Relaxed surfaces of AgCr2F7 (P-1)

Miller indices refer to the conventional cell with roughly a = 7.2 Å, b = 7.3 Å, c = 7.6 Å, alpha = 58.7°, beta = 90.0°, gamma = 60.3°. A slab's termination, or an adsorbate's site, needn't be the most stable one. Unless it was free, the lattice is the bulk crystal's, which may come from another functional.

A (100) slab (4 Ag, 8 Cr and 28 F atoms), relaxed in r2SCAN with the first 17 atoms held:
40
Lattice="7.234 0 0 -3.208 6.6611 0 0 0 25.6996" pbc="T T F"
F 3.843 2.787 10.866
F 2.418 5.123 10.853
Ag 0 0 11.216
Ag 3.617 0 11.216
Cr -1.604 3.331 11.216
Cr 2.013 3.331 11.216
F 1.608 1.539 11.579
F 0.183 3.875 11.565
F 5.819 1.844 12.402
F 5.008 4.46 12.639
F 2.459 3.639 13.061
F 3.915 0.273 13.401
F 3.241 6.175 13.668
Cr 5.408 1.081 14.146
Cr 3.804 4.411 14.146
F 4.366 2.647 14.624
F -0.333 1.888 14.891
F -1.533 5.958 6.534
F 1.078 2.141 6.735
F -0.555 3.897 7.824
Cr -1.343 5.599 8.226
Cr 0.29 2.266 8.283
F 0.716 0.435 8.744
F 0.118 6.346 8.997
F 1.591 3.049 9.355
F -0.983 2.18 9.822
F -1.807 4.814 10.033
F -2.066 5.234 15.226
F 2.632 4.372 15.626
F 5.058 0.366 15.903
F 0.171 5.05 16.605
Ag 0.422 2.511 16.896
Cr -1.638 5.485 17.006
F 1.942 0.642 17.074
Cr 1.982 5.496 17.111
Ag 3.768 2.077 17.497
F 5.408 3.709 17.536
F 3.826 5.914 17.543
F 2.031 3.889 18.074
F 1.32 6.601 18.412
